Relaxed structures: P63/mmc Mg(0001) on P63/mmc Ru(0001)

3 cells of Mg(0001) on 4 of Ru(0001), with [01-10] along [11-20]; the film is strained by −0.8% and −0.8% in the plane and +0.5% along its normal. The learned potential PET-MAD placed the film on the substrate, for up to three pairs of terminations. DFT then relaxed up to 6 Å on each side of the interface, with the rest of the substrate held and the rest of the film rigid, and the same atoms of each slab alone.

The interface (Mg15Ru24), relaxed in r2SCAN+rVV10:
39
Lattice="5.3983 0 0 -2.6992 4.6751 0 0 0 38.4" pbc="T T F"
Ru 0.001 1.557 7.573
Ru 2.7 1.557 7.573
Ru -1.349 3.895 7.573
Ru 1.35 3.895 7.573
Ru 1.35 0.779 9.626
Ru 4.049 0.779 9.626
Ru 0 3.117 9.626
Ru 2.699 3.117 9.626
Ru -0.001 1.557 11.777
Ru 2.699 1.557 11.777
Ru -1.35 3.895 11.777
Ru 1.349 3.895 11.777
Ru 1.342 0.786 13.915
Ru 4.037 0.786 13.92
Ru -0.013 3.119 13.914
Ru 2.683 3.127 13.913
Ru 0 1.544 16.035
Ru 2.7 1.582 16.032
Ru -1.356 3.898 16.039
Ru 1.318 3.903 16.034
Ru 1.404 0.781 18.087
Ru 4.032 0.781 18.14
Ru -0.057 3.065 18.084
Ru 2.666 3.195 18.084
Mg 0.307 0.802 20.452
Mg 3.129 2.271 20.461
Mg 0.432 3.993 20.456
Mg 1.291 2.366 23.049
Mg -1.405 3.923 23.048
Mg 3.993 0.804 23.086
Mg 0.392 0.806 25.641
Mg 3.091 2.364 25.641
Mg 0.392 3.923 25.641
Mg 3.991 0.802 28.247
Mg 1.292 2.361 28.247
Mg -1.407 3.919 28.247
Mg 0.392 0.806 30.873
Mg 3.091 2.365 30.873
Mg 0.392 3.923 30.873

The strained slab of P63/mmc Mg(0001) alone (Mg15), relaxed in r2SCAN+rVV10:
15
Lattice="5.3983 0 0 -2.6992 4.6751 0 0 0 24" pbc="T T F"
Mg 0.397 0.815 6.773
Mg 3.095 2.372 6.774
Mg 0.395 3.93 6.771
Mg 3.989 0.81 9.398
Mg 1.29 2.369 9.398
Mg -1.409 3.927 9.396
Mg 0.394 0.813 11.996
Mg 3.093 2.372 11.996
Mg 0.394 3.93 11.996
Mg 3.993 0.81 14.602
Mg 1.294 2.368 14.602
Mg -1.405 3.926 14.602
Mg 0.395 0.813 17.229
Mg 3.094 2.372 17.229
Mg 0.395 3.93 17.229
